Relaxed structures from a DFT study of an adatom of Ti on free-standing monolayer 1T-ZrSe2

They can include metastable forms and reference structures, such as a clean host or a free molecule. Learned potentials proposed many of the starting structures, and made any amorphous part.

A slab (Se72TiZr36, charge +2, net moment 2 μB), relaxed in r2SCAN+rVV10:
109
Lattice="22.7573 0 0 -11.3786 19.7084 0 0 0 19" pbc="T T F"
Se 9.482 1.108 7.843
Se 13.263 7.659 7.845
Se 17.057 7.659 7.845
Se -3.794 10.946 7.808
Se 0.011 10.947 7.826
Se 3.803 10.943 7.849
Se 11.367 10.942 7.846
Se 15.16 10.942 7.814
Se -5.692 14.233 7.806
Se -1.891 14.236 7.804
Se 1.903 14.23 7.832
Se 13.264 14.226 7.844
Se -3.789 17.529 7.821
Se 0.001 17.526 7.829
Se 1.912 1.103 7.939
Se 5.695 1.11 7.866
Se 13.268 1.103 7.865
Se 17.047 1.097 7.937
Se 0.016 4.393 7.939
Se 3.817 4.395 7.882
Se 7.586 4.386 7.868
Se 11.372 4.383 7.859
Se 15.146 4.388 7.863
Se 18.951 4.39 7.93
Se -1.891 7.658 7.871
Se 1.912 7.664 7.872
Se 5.694 7.663 7.871
Se 9.476 7.661 7.861
Se 7.584 10.942 7.863
Se 5.692 14.222 7.87
Se 9.475 14.209 7.867
Se -7.591 17.526 7.866
Se 3.795 17.519 7.882
Se 7.578 17.499 7.94
Se 11.378 17.504 7.933
Se 20.858 1.094 8.496
Zr 9.481 3.295 9.431
Zr 7.597 6.576 9.444
Zr 11.364 6.576 9.43
Zr 15.136 6.607 9.437
Zr -3.833 6.663 9.441
Zr 5.698 9.847 9.436
Zr 9.482 9.84 9.432
Zr 13.266 9.846 9.402
Zr -5.699 9.883 9.379
Zr -1.897 9.888 9.381
Zr 1.905 9.882 9.412
Zr -7.567 13.116 9.377
Zr -3.785 13.144 9.361
Zr -0.01 13.144 9.381
Zr 3.772 13.115 9.413
Zr 11.395 13.087 9.438
Zr -9.421 16.342 9.439
Zr -5.662 16.407 9.374
Zr -1.898 16.414 9.377
Zr 1.865 16.406 9.396
Zr -3.766 19.702 9.405
Zr -0.031 19.703 9.408
Zr 5.739 3.296 9.463
Zr 13.224 3.297 9.451
Zr 2.012 3.352 9.463
Zr 16.951 3.352 9.452
Zr -1.898 3.575 9.496
Zr 3.827 6.607 9.467
Zr 0.037 6.664 9.456
Zr 7.568 13.088 9.456
Zr 5.624 16.342 9.459
Zr 9.481 16.285 9.457
Zr -11.13 19.561 9.5
Zr 7.331 19.562 9.501
Zr -7.486 19.695 9.452
Zr 3.689 19.695 9.457
Se -5.679 12.051 10.949
Se -1.905 12.059 10.95
Se -3.785 15.317 10.947
Se 3.842 2.188 11.021
Se 7.606 2.172 11.001
Se 11.36 2.176 10.998
Se 15.121 2.195 11.015
Se 1.919 5.517 11.025
Se 5.706 5.483 11.018
Se 9.487 5.474 11.003
Se 13.263 5.487 10.999
Se 17.038 5.522 11.005
Se -3.8 8.814 10.981
Se -0.007 8.814 10.997
Se 3.788 8.785 11.007
Se 7.588 8.762 11.005
Se 11.387 8.763 10.989
Se 15.174 8.787 10.973
Se 5.668 12.036 11.003
Se 9.488 12.026 11.001
Se 13.302 12.034 10.973
Se 1.877 12.054 10.979
Se -7.541 15.296 10.977
Se -0.019 15.32 10.961
Se 3.746 15.302 11.004
Se 7.565 15.283 11.019
Se 11.406 15.28 11.006
Se -5.645 18.581 10.991
Se -1.899 18.593 10.974
Se 1.849 18.589 11.002
Se -1.902 5.606 11.094
Se -9.368 18.542 11.093
Se 5.574 18.548 11.103
Ti 20.858 1.095 11.189
Se 0.183 2.297 11.196
Se 18.776 2.3 11.191
Se 9.483 18.399 11.195

A slab (Se72TiZr36, charge +2, net moment 2 μB), relaxed in r2SCAN+rVV10:
109
Lattice="22.7573 0 0 -11.3786 19.7084 0 0 0 19" pbc="T T F"
Se 1.899 7.661 7.441
Se 3.798 10.951 7.441
Se 1.92 1.08 7.464
Se 5.743 1.103 7.463
Se 9.496 1.1 7.519
Se 13.279 1.106 7.537
Se 17.027 1.121 7.504
Se 20.823 1.09 7.484
Se -0.001 4.37 7.462
Se 3.809 4.369 7.462
Se 7.609 4.37 7.493
Se 11.391 4.374 7.535
Se 15.165 4.374 7.537
Se 18.938 4.374 7.503
Se -1.907 7.664 7.461
Se 5.707 7.656 7.454
Se 9.504 7.652 7.493
Se 13.279 7.653 7.519
Se 17.053 7.659 7.5
Se 7.605 10.944 7.463
Se 11.4 10.901 7.462
Se 15.165 10.942 7.503
Se -3.802 10.956 7.477
Se -0.006 10.955 7.451
Se -5.696 14.24 7.493
Se -1.905 14.241 7.477
Se 1.893 14.246 7.461
Se 5.699 14.243 7.463
Se 9.509 14.224 7.464
Se 13.286 14.245 7.497
Se -7.589 17.507 7.497
Se -3.789 17.53 7.503
Se -0.001 17.537 7.501
Se 3.787 17.547 7.503
Se 11.404 17.506 7.517
Se 7.572 17.556 7.484
Zr -0.007 0.087 8.914
Zr 9.405 16.389 8.913
Zr 3.92 0.046 8.965
Zr 18.828 0.08 9.021
Zr -1.9 3.337 9.043
Zr 1.92 3.326 9.035
Zr -3.788 6.593 9.04
Zr 0.004 6.587 9.006
Zr 3.796 6.586 9.005
Zr 7.593 6.567 9.043
Zr 5.678 9.846 9.005
Zr -5.672 9.858 9.05
Zr -1.891 9.862 9.026
Zr 1.892 9.858 9.003
Zr 11.403 13.008 8.964
Zr -3.787 13.137 9.05
Zr -0.002 13.133 9.026
Zr 3.781 13.129 9.006
Zr 7.563 13.101 9.035
Zr 1.88 16.411 9.04
Zr 5.643 16.403 9.044
Zr 11.377 0.003 9.091
Zr 5.713 3.324 9.066
Zr 9.492 3.292 9.099
Zr 13.266 3.292 9.125
Zr 17.043 3.337 9.121
Zr 11.379 6.56 9.099
Zr 15.17 6.572 9.091
Zr 9.462 9.817 9.066
Zr 13.305 9.813 9.093
Zr -7.569 13.121 9.055
Zr -9.445 16.404 9.061
Zr -5.664 16.42 9.055
Zr -1.889 16.41 9.05
Zr -3.741 19.706 9.094
Zr 3.736 19.706 9.122
Se 0.006 2.17 10.577
Se 3.8 2.185 10.584
Se 7.578 2.195 10.639
Se 18.981 2.182 10.626
Se -1.877 5.483 10.604
Se 1.899 5.482 10.586
Se 5.677 5.492 10.607
Se 9.466 5.486 10.646
Se -3.776 8.765 10.611
Se 0.011 8.758 10.58
Se 3.791 8.762 10.575
Se 7.566 8.763 10.607
Se 11.372 8.767 10.639
Se -5.686 12.047 10.623
Se -1.887 12.04 10.602
Se 1.905 12.038 10.58
Se 5.686 12.04 10.586
Se 9.492 12.043 10.584
Se 13.256 12.052 10.617
Se -7.592 15.334 10.638
Se -3.792 15.327 10.624
Se 0.005 15.314 10.611
Se 3.796 15.311 10.605
Se 7.607 15.336 10.577
Se -5.704 18.629 10.617
Se 5.706 18.606 10.626
Se 11.371 2.183 10.67
Se 15.174 2.19 10.674
Se 13.279 5.487 10.669
Se 17.09 5.497 10.657
Se 15.19 8.769 10.65
Se 11.336 15.236 10.667
Se -1.894 18.596 10.65
Se 1.89 18.586 10.658
Se 9.469 18.623 10.665
Se -9.422 18.699 10.667
Ti 11.432 17.489 11.559

A slab (Se72TiZr36, charge +2, net moment 2 μB), relaxed in r2SCAN+rVV10:
109
Lattice="22.7573 0 0 -11.3786 19.7084 0 0 0 19" pbc="T T F"
Se -3.795 17.521 7.446
Se 0.002 17.521 7.444
Se 1.894 1.119 7.464
Se 5.687 1.114 7.467
Se 9.481 1.114 7.458
Se 13.276 1.113 7.462
Se 17.07 1.122 7.46
Se 20.862 1.122 7.515
Se -0.011 4.382 7.495
Se 3.829 4.422 7.465
Se 7.588 4.404 7.499
Se 11.376 4.405 7.496
Se 15.138 4.422 7.461
Se 18.977 4.385 7.494
Se -1.895 7.657 7.496
Se 1.909 7.662 7.506
Se 5.7 7.673 7.526
Se 9.482 7.678 7.542
Se 13.265 7.674 7.523
Se 17.057 7.664 7.505
Se -3.793 10.938 7.484
Se 0.001 10.937 7.483
Se 3.808 10.937 7.506
Se 7.596 10.944 7.543
Se 11.369 10.945 7.544
Se 15.158 10.939 7.507
Se -5.695 14.223 7.467
Se -1.897 14.224 7.458
Se 1.903 14.223 7.464
Se 5.71 14.211 7.503
Se 9.484 14.181 7.506
Se 13.256 14.212 7.507
Se -7.595 17.521 7.466
Se 3.803 17.52 7.461
Se 7.612 17.488 7.481
Se 11.358 17.489 7.484
Zr -11.306 19.657 8.916
Zr 7.518 19.658 8.91
Zr 9.483 3.29 9.047
Zr 2.002 3.369 8.963
Zr 16.966 3.369 8.96
Zr -7.564 13.129 9.046
Zr -3.784 13.139 9.035
Zr -0.007 13.139 9.033
Zr 3.772 13.13 9.042
Zr 9.484 16.264 9.018
Zr -9.438 16.392 9.045
Zr -5.672 16.417 9.01
Zr -1.896 16.416 9.009
Zr 1.881 16.417 9.008
Zr 5.648 16.392 9.039
Zr -7.538 19.706 9.038
Zr -3.777 19.702 9.01
Zr -0.013 19.701 9.008
Zr 3.749 19.706 9.032
Zr -1.894 3.325 9.055
Zr 5.735 3.284 9.071
Zr 13.232 3.284 9.065
Zr -3.8 6.591 9.055
Zr 0.01 6.592 9.056
Zr 3.817 6.615 9.099
Zr 7.596 6.573 9.107
Zr 11.37 6.573 9.104
Zr 15.15 6.615 9.094
Zr 9.483 9.841 9.134
Zr -5.678 9.866 9.057
Zr -1.896 9.859 9.057
Zr 1.887 9.867 9.055
Zr 5.69 9.851 9.099
Zr 13.276 9.85 9.098
Zr 7.555 13.09 9.125
Zr 11.411 13.09 9.128
Se 3.789 2.199 10.587
Se 7.595 2.169 10.612
Se 11.374 2.17 10.609
Se 15.176 2.197 10.581
Se -1.897 5.464 10.635
Se 1.899 5.451 10.618
Se 5.687 5.463 10.645
Se 13.279 5.462 10.64
Se 17.066 5.451 10.615
Se -3.79 8.757 10.628
Se -0.002 8.758 10.628
Se -5.678 12.054 10.618
Se -1.895 12.052 10.609
Se 1.887 12.055 10.616
Se -7.572 15.342 10.609
Se -3.79 15.339 10.587
Se -0.001 15.339 10.585
Se 3.78 15.342 10.604
Se 7.587 15.349 10.624
Se 11.377 15.349 10.628
Se -9.499 18.629 10.58
Se -5.684 18.612 10.59
Se -1.895 18.611 10.579
Se 1.893 18.612 10.586
Se 5.705 18.629 10.573
Se 0.101 2.203 10.665
Se 18.865 2.199 10.664
Se 9.484 5.453 10.652
Se 3.777 8.769 10.656
Se 7.574 8.756 10.678
Se 11.392 8.755 10.677
Se 15.188 8.766 10.655
Se 9.482 12.047 10.68
Se 5.661 12.053 10.662
Se 13.304 12.052 10.664
Se 9.479 18.594 10.662
Ti 20.863 1.151 11.556

A slab (Se72TiZr36, charge +2), relaxed in r2SCAN+rVV10:
109
Lattice="22.7573 0 0 -11.3786 19.7084 0 0 0 19" pbc="T T F"
Se 1.929 1.113 7.41
Se 20.829 1.114 7.412
Se 11.38 17.482 7.413
Se 5.755 1.15 7.478
Se 9.492 1.121 7.544
Se 13.267 1.122 7.545
Se 17.004 1.151 7.481
Se -0.001 4.364 7.48
Se 3.873 4.409 7.474
Se 18.884 4.409 7.48
Se -1.914 7.663 7.497
Se 1.912 7.663 7.493
Se 5.717 7.66 7.538
Se 17.041 7.66 7.545
Se -3.806 10.944 7.51
Se -0.001 10.95 7.489
Se 3.806 10.944 7.504
Se 7.606 10.931 7.541
Se 15.154 10.93 7.546
Se -5.7 14.222 7.502
Se -1.899 14.236 7.492
Se 1.897 14.237 7.49
Se 5.7 14.224 7.497
Se 9.498 14.151 7.479
Se 13.261 14.151 7.482
Se -7.598 17.526 7.484
Se -3.787 17.534 7.5
Se 0 17.534 7.51
Se 3.788 17.536 7.499
Se 7.6 17.528 7.484
Se 7.613 4.395 7.562
Se 11.38 4.395 7.585
Se 15.145 4.396 7.567
Se 9.496 7.659 7.583
Se 13.264 7.659 7.586
Se 11.38 10.92 7.566
Zr 0 0.002 8.871
Zr 3.898 0.073 8.922
Zr 18.861 0.071 8.924
Zr 2.012 3.342 8.918
Zr 20.749 3.341 8.922
Zr 9.491 16.297 8.923
Zr 13.265 16.298 8.924
Zr 0 6.579 9.038
Zr -5.685 16.422 9.046
Zr 5.682 16.421 9.043
Zr 5.758 3.325 9.136
Zr 9.503 3.292 9.15
Zr 17.003 3.323 9.14
Zr -3.799 6.617 9.095
Zr 3.8 6.617 9.088
Zr 7.601 6.585 9.146
Zr 9.478 9.835 9.149
Zr -5.684 9.858 9.091
Zr -1.889 9.866 9.055
Zr 1.889 9.865 9.052
Zr 5.685 9.858 9.084
Zr -7.549 13.111 9.098
Zr -3.781 13.143 9.059
Zr 0 13.14 9.06
Zr 3.781 13.142 9.054
Zr 7.549 13.111 9.093
Zr 11.379 13.061 9.141
Zr -1.893 16.413 9.059
Zr 1.891 16.413 9.057
Zr -3.749 19.692 9.094
Zr 0 19.704 9.09
Zr 3.75 19.692 9.096
Zr 13.257 3.291 9.152
Zr 11.379 6.57 9.175
Zr 15.158 6.584 9.153
Zr 13.281 9.834 9.153
Se 0.001 2.221 10.634
Se 3.763 2.175 10.578
Se 18.995 2.174 10.582
Se -1.892 5.433 10.59
Se 1.895 5.433 10.586
Se 0.002 8.745 10.616
Se 3.776 8.768 10.649
Se -1.893 12.045 10.626
Se 1.895 12.045 10.623
Se -3.805 15.337 10.622
Se 0.001 15.327 10.627
Se 3.807 15.336 10.619
Se -7.622 15.354 10.594
Se 7.622 15.353 10.591
Se 11.379 15.365 10.582
Se -9.456 18.601 10.636
Se -5.728 18.635 10.592
Se 5.729 18.633 10.592
Se 9.458 18.601 10.636
Se 7.581 2.173 10.684
Se 11.378 2.166 10.7
Se 15.176 2.172 10.687
Se 5.67 5.482 10.681
Se 9.474 5.472 10.721
Se 13.281 5.472 10.724
Se 17.088 5.482 10.687
Se -3.774 8.768 10.655
Se 7.563 8.773 10.696
Se 11.378 8.768 10.723
Se 15.194 8.773 10.702
Se -5.673 12.056 10.657
Se 5.674 12.055 10.651
Se 9.467 12.058 10.685
Se 13.289 12.059 10.688
Se -1.898 18.596 10.656
Se 1.898 18.595 10.656
Ti 0 0.003 11.59

A slab (Se72TiZr36, net moment 2 μB), relaxed in r2SCAN+rVV10:
109
Lattice="22.7573 0 0 -11.3786 19.7084 0 0 0 19" pbc="T T F"
Se 1.885 1.08 7.537
Se 5.697 1.101 7.49
Se 9.481 1.096 7.498
Se 13.281 1.095 7.5
Se 17.063 1.099 7.493
Se 20.873 1.08 7.539
Se 0.001 4.366 7.522
Se 3.787 4.373 7.51
Se 7.585 4.379 7.499
Se 11.38 4.381 7.497
Se 15.175 4.377 7.498
Se 18.972 4.371 7.509
Se -1.892 7.661 7.503
Se 1.896 7.662 7.506
Se 5.687 7.668 7.504
Se 9.484 7.669 7.5
Se 13.275 7.668 7.497
Se 17.073 7.666 7.499
Se 0.003 10.95 7.501
Se 11.379 10.943 7.492
Se -3.793 10.954 7.501
Se 3.797 10.955 7.508
Se 7.591 10.961 7.513
Se 15.168 10.959 7.506
Se -5.701 14.242 7.518
Se -1.898 14.234 7.503
Se 1.904 14.235 7.507
Se 5.704 14.242 7.526
Se 9.491 14.253 7.541
Se 13.267 14.253 7.537
Se -7.605 17.518 7.536
Se -3.802 17.519 7.506
Se 0.003 17.516 7.501
Se 3.806 17.518 7.512
Se 7.606 17.517 7.541
Se 11.379 17.519 7.528
Zr 3.852 0.034 9.038
Zr 18.907 0.034 9.042
Zr 11.38 13.072 9.042
Zr 11.38 0.001 9.055
Zr -1.895 3.282 9.089
Zr 1.898 3.282 9.089
Zr 5.695 3.303 9.08
Zr 9.485 3.287 9.066
Zr 13.275 3.286 9.066
Zr 17.064 3.303 9.081
Zr -3.789 6.57 9.065
Zr 0.001 6.567 9.074
Zr 3.792 6.57 9.069
Zr 7.587 6.57 9.056
Zr 11.38 6.569 9.066
Zr 15.172 6.57 9.053
Zr 9.471 9.842 9.082
Zr 13.289 9.842 9.079
Zr -5.688 9.858 9.063
Zr -1.896 9.855 9.063
Zr 1.898 9.855 9.068
Zr 5.691 9.858 9.071
Zr -7.588 13.142 9.085
Zr -3.795 13.142 9.07
Zr 0.001 13.141 9.066
Zr 3.798 13.142 9.078
Zr 7.591 13.142 9.094
Zr -5.691 16.427 9.085
Zr -1.897 16.423 9.065
Zr 1.9 16.423 9.069
Zr 5.694 16.426 9.094
Zr 9.49 16.429 9.105
Zr 13.27 16.428 9.102
Zr -3.775 19.705 9.078
Zr 3.777 19.705 9.083
Zr 11.379 19.701 9.102
Se 3.808 2.196 10.644
Se 7.592 2.193 10.637
Se 11.38 2.188 10.628
Se 15.168 2.195 10.638
Se 18.952 2.198 10.645
Se -1.896 5.479 10.641
Se 1.897 5.478 10.643
Se 5.692 5.483 10.638
Se 9.482 5.477 10.628
Se 13.28 5.477 10.627
Se 17.068 5.485 10.635
Se -3.791 8.761 10.63
Se 0 8.762 10.632
Se 3.792 8.76 10.636
Se 7.581 8.753 10.639
Se 11.381 8.754 10.638
Se 15.181 8.754 10.634
Se -5.684 12.043 10.638
Se -1.895 12.044 10.63
Se 1.895 12.044 10.634
Se 5.687 12.043 10.646
Se 9.487 12.03 10.648
Se 13.276 12.03 10.643
Se -3.789 15.327 10.639
Se 0 15.328 10.633
Se 3.79 15.328 10.646
Se -5.676 18.623 10.642
Se -1.888 18.611 10.635
Se 1.888 18.612 10.639
Se 5.679 18.625 10.648
Se 0.001 2.182 10.679
Se -7.592 15.334 10.677
Se 7.596 15.335 10.684
Se 11.381 15.198 10.754
Se -9.367 18.68 10.75
Se 9.369 18.681 10.754
Ti 11.38 17.52 11.511

A slab (Se72TiZr36, net moment 2 μB), relaxed in r2SCAN+rVV10:
109
Lattice="22.7573 0 0 -11.3786 19.7084 0 0 0 19" pbc="T T F"
Se 1.879 1.081 7.544
Se 5.701 1.101 7.499
Se 9.476 1.093 7.507
Se 13.274 1.092 7.499
Se 17.054 1.09 7.487
Se 20.872 1.08 7.536
Se -0.002 4.365 7.525
Se 3.788 4.369 7.518
Se 7.582 4.373 7.505
Se 11.375 4.377 7.5
Se 15.169 4.373 7.493
Se 18.968 4.369 7.507
Se -1.897 7.659 7.505
Se 1.89 7.661 7.506
Se 5.684 7.664 7.5
Se 9.48 7.664 7.496
Se 13.269 7.666 7.493
Se 17.07 7.666 7.494
Se -0.004 10.948 7.504
Se 11.369 10.94 7.486
Se -3.798 10.952 7.507
Se 3.79 10.953 7.505
Se 7.586 10.955 7.508
Se 15.164 10.959 7.508
Se -5.703 14.24 7.528
Se -1.903 14.231 7.509
Se 1.897 14.23 7.507
Se 5.696 14.238 7.519
Se 9.472 14.249 7.525
Se 13.268 14.25 7.536
Se -7.606 17.509 7.545
Se -3.804 17.519 7.522
Se -0.004 17.514 7.504
Se 3.798 17.515 7.511
Se 7.593 17.501 7.526
Se 11.369 17.513 7.576
Zr 3.867 0.042 9.03
Zr 18.909 0.02 9.035
Zr 11.368 13.081 9.034
Zr -0.004 0.021 9.107
Zr 11.388 0.004 9.062
Zr 1.899 3.297 9.095
Zr 5.701 3.315 9.093
Zr 9.493 3.291 9.074
Zr 13.281 3.291 9.065
Zr 17.065 3.296 9.076
Zr 20.845 3.286 9.095
Zr -0.009 6.567 9.075
Zr 3.789 6.581 9.064
Zr 7.594 6.576 9.059
Zr 11.386 6.572 9.064
Zr 15.17 6.569 9.052
Zr 18.957 6.568 9.069
Zr 9.474 9.846 9.075
Zr 13.283 9.847 9.077
Zr 17.063 9.848 9.069
Zr -1.902 9.851 9.07
Zr 1.892 9.856 9.068
Zr 5.688 9.861 9.062
Zr -3.8 13.132 9.079
Zr -0.001 13.134 9.071
Zr 3.798 13.142 9.075
Zr 7.592 13.141 9.081
Zr 15.165 13.125 9.096
Zr -9.466 16.41 9.109
Zr -5.677 16.42 9.097
Zr -1.888 16.414 9.069
Zr 1.902 16.419 9.066
Zr 5.694 16.429 9.083
Zr 9.475 16.42 9.124
Zr -3.761 19.704 9.095
Zr 3.781 19.706 9.077
Se 3.809 2.189 10.646
Se 7.593 2.195 10.642
Se 11.383 2.188 10.633
Se 15.168 2.192 10.636
Se 18.945 2.197 10.645
Se -1.899 5.48 10.647
Se 1.898 5.481 10.646
Se 5.689 5.487 10.64
Se 9.482 5.48 10.631
Se 13.279 5.477 10.629
Se 17.065 5.483 10.635
Se -3.793 8.759 10.636
Se -0.001 8.76 10.635
Se 3.792 8.76 10.633
Se 7.579 8.756 10.634
Se 11.378 8.755 10.635
Se 15.177 8.752 10.635
Se -5.686 12.038 10.649
Se -1.896 12.041 10.637
Se 1.896 12.042 10.636
Se 5.688 12.039 10.641
Se 9.488 12.029 10.647
Se 13.271 12.023 10.646
Se -3.788 15.327 10.649
Se 0 15.327 10.636
Se 3.789 15.329 10.643
Se -5.683 18.629 10.648
Se -1.886 18.608 10.643
Se 1.891 18.61 10.637
Se 5.68 18.626 10.648
Se 0 2.193 10.678
Se 11.383 15.198 10.749
Se -7.584 15.327 10.68
Se 7.582 15.326 10.682
Se 9.371 18.683 10.748
Se -9.381 18.673 10.751
Ti 11.369 17.513 11.514

A slab (Se72TiZr36), relaxed in r2SCAN+rVV10:
109
Lattice="22.7573 0 0 -11.3786 19.7084 0 0 0 19" pbc="T T F"
Se 5.688 1.081 7.848
Se 9.483 1.08 7.813
Se 13.278 1.08 7.849
Se 3.8 4.385 7.825
Se 7.583 4.375 7.796
Se 11.384 4.375 7.796
Se 15.168 4.383 7.826
Se 5.684 7.663 7.796
Se 9.484 7.664 7.783
Se 13.283 7.663 7.797
Se -3.791 10.95 7.838
Se -0.001 10.951 7.837
Se 3.781 10.956 7.814
Se 7.584 10.954 7.795
Se 11.383 10.954 7.795
Se 15.187 10.956 7.814
Se -5.686 14.233 7.836
Se -1.896 14.234 7.827
Se 1.895 14.234 7.835
Se 5.678 14.243 7.847
Se 9.483 14.227 7.823
Se 13.288 14.243 7.847
Se -3.79 17.517 7.835
Se 0 17.517 7.835
Se 1.929 1.071 7.924
Se 17.038 1.071 7.925
Se -0.006 4.42 7.925
Se 18.972 4.421 7.927
Se -1.895 7.663 7.894
Se 1.882 7.67 7.851
Se 17.084 7.67 7.852
Se -7.584 17.519 7.889
Se 3.796 17.52 7.89
Se 7.55 17.506 7.922
Se 11.417 17.505 7.923
Se 20.861 1.096 8.508
Zr 7.591 6.571 9.348
Zr 11.377 6.571 9.349
Zr 9.484 9.849 9.347
Zr 7.608 0.007 9.403
Zr 11.361 0.008 9.403
Zr 1.934 3.311 9.425
Zr 5.701 3.292 9.393
Zr 9.484 3.298 9.36
Zr 13.267 3.293 9.393
Zr 17.034 3.306 9.428
Zr 3.806 6.575 9.394
Zr 15.162 6.573 9.394
Zr 5.702 9.847 9.361
Zr 13.265 9.847 9.36
Zr -1.897 9.876 9.407
Zr 1.914 9.868 9.404
Zr 17.052 9.867 9.406
Zr -3.789 13.142 9.394
Zr -0.002 13.141 9.393
Zr 3.79 13.118 9.402
Zr 7.588 13.125 9.391
Zr 11.379 13.126 9.392
Zr 15.177 13.118 9.403
Zr -5.674 16.416 9.404
Zr -1.897 16.42 9.392
Zr 1.878 16.415 9.403
Zr 9.479 16.378 9.422
Zr 3.864 0.001 9.465
Zr 15.103 0 9.466
Zr -3.825 6.63 9.47
Zr 0.034 6.634 9.469
Zr -9.447 16.363 9.464
Zr 5.651 16.363 9.464
Zr -1.894 3.531 9.57
Zr -11.164 19.587 9.562
Zr 7.374 19.585 9.567
Se 7.61 2.199 10.947
Se 11.357 2.199 10.948
Se 5.713 5.487 10.945
Se 9.484 5.481 10.922
Se 13.254 5.487 10.946
Se 3.813 8.776 10.949
Se 7.594 8.756 10.922
Se 11.374 8.756 10.922
Se 15.153 8.775 10.949
Se 5.686 12.02 10.947
Se 9.483 12.019 10.943
Se 13.28 12.02 10.947
Se 3.86 2.212 10.999
Se 15.107 2.212 11
Se 1.951 5.519 11.001
Se 17.016 5.52 11.002
Se -3.801 8.815 11.001
Se 0.011 8.815 11.001
Se -5.683 12.049 10.973
Se 1.891 12.049 10.972
Se -1.895 12.061 10.97
Se -7.542 15.295 10.997
Se -3.777 15.321 10.969
Se -0.012 15.322 10.968
Se 3.751 15.294 10.997
Se 7.575 15.26 10.997
Se 11.393 15.261 10.997
Se -5.637 18.593 10.997
Se -1.896 18.606 10.971
Se 1.845 18.593 10.998
Se -1.896 5.617 11.136
Se -9.359 18.543 11.129
Se 5.567 18.542 11.132
Ti 20.863 1.093 11.217
Se 0.193 2.3 11.156
Se 18.776 2.299 11.156
Se 9.483 18.392 11.154

A slab (Se72TiZr36, net moment 4 μB), relaxed in r2SCAN+rVV10:
109
Lattice="22.7573 0 0 -11.3786 19.7084 0 0 0 19" pbc="T T F"
Se 1.886 1.089 7.533
Se 5.684 1.099 7.508
Se 9.482 1.097 7.503
Se 13.278 1.098 7.507
Se 17.077 1.09 7.534
Se -0.012 4.376 7.53
Se 3.809 4.391 7.489
Se 7.586 4.384 7.506
Se 11.379 4.383 7.506
Se 15.155 4.39 7.492
Se 18.974 4.375 7.533
Se -1.897 7.658 7.52
Se 1.896 7.661 7.505
Se 5.692 7.664 7.505
Se 9.482 7.666 7.505
Se 13.272 7.664 7.506
Se 17.067 7.661 7.506
Se -3.791 10.948 7.503
Se -0.004 10.949 7.503
Se 3.793 10.95 7.501
Se 7.588 10.948 7.506
Se 11.375 10.949 7.507
Se 15.17 10.95 7.502
Se -5.692 14.24 7.504
Se -1.898 14.236 7.493
Se 1.896 14.24 7.503
Se 5.693 14.238 7.507
Se 9.481 14.214 7.49
Se 13.27 14.237 7.508
Se -7.594 17.524 7.523
Se -3.798 17.519 7.505
Se 0.002 17.519 7.505
Se 3.799 17.524 7.522
Se 7.584 17.532 7.532
Se 11.378 17.533 7.533
Se 20.86 1.096 7.594
Zr 1.971 3.333 9.021
Zr 16.991 3.329 9.028
Zr 9.479 16.333 9.021
Zr 3.812 0.004 9.09
Zr 15.145 0.001 9.086
Zr -1.898 3.332 9.094
Zr 5.72 3.284 9.087
Zr 9.482 3.289 9.068
Zr 13.245 3.285 9.088
Zr -3.806 6.592 9.084
Zr 0.011 6.592 9.085
Zr 3.807 6.597 9.086
Zr 7.591 6.574 9.081
Zr 11.373 6.574 9.081
Zr 15.158 6.597 9.088
Zr 9.482 9.848 9.082
Zr -5.689 9.867 9.066
Zr -1.898 9.863 9.072
Zr 1.894 9.866 9.064
Zr 5.69 9.854 9.068
Zr 13.273 9.853 9.067
Zr -7.577 13.137 9.067
Zr -3.791 13.144 9.066
Zr -0.004 13.142 9.066
Zr 3.782 13.136 9.065
Zr 7.568 13.113 9.086
Zr 11.395 13.113 9.089
Zr -5.688 16.424 9.074
Zr -1.899 16.421 9.068
Zr 1.888 16.422 9.073
Zr 5.676 16.405 9.087
Zr 13.283 16.405 9.087
Zr -11.344 19.689 9.093
Zr -3.787 19.703 9.067
Zr -0.011 19.704 9.068
Zr 7.546 19.687 9.093
Se 3.799 2.208 10.64
Se 7.593 2.187 10.643
Se 11.369 2.186 10.643
Se 15.163 2.206 10.641
Se 1.912 5.475 10.638
Se 5.692 5.479 10.65
Se 9.482 5.471 10.643
Se 17.051 5.476 10.641
Se -3.795 8.767 10.644
Se 0.001 8.767 10.643
Se 3.791 8.771 10.641
Se 7.58 8.763 10.643
Se 11.383 8.763 10.643
Se 15.171 8.771 10.642
Se -5.688 12.047 10.643
Se -1.897 12.047 10.635
Se 1.893 12.047 10.642
Se 5.679 12.041 10.642
Se 13.283 12.04 10.643
Se -7.582 15.326 10.646
Se -3.793 15.329 10.636
Se -0.002 15.329 10.636
Se 3.787 15.325 10.645
Se 7.595 15.316 10.638
Se 11.367 15.317 10.639
Se -5.684 18.613 10.647
Se -1.898 18.612 10.644
Se 1.889 18.613 10.646
Se 0.106 2.255 10.735
Se 18.858 2.253 10.736
Se -1.897 5.484 10.674
Se 13.271 5.478 10.651
Se 9.481 12.041 10.65
Se 9.481 18.491 10.737
Se -9.478 18.612 10.675
Se 5.682 18.611 10.675
Ti 20.86 1.097 11.511
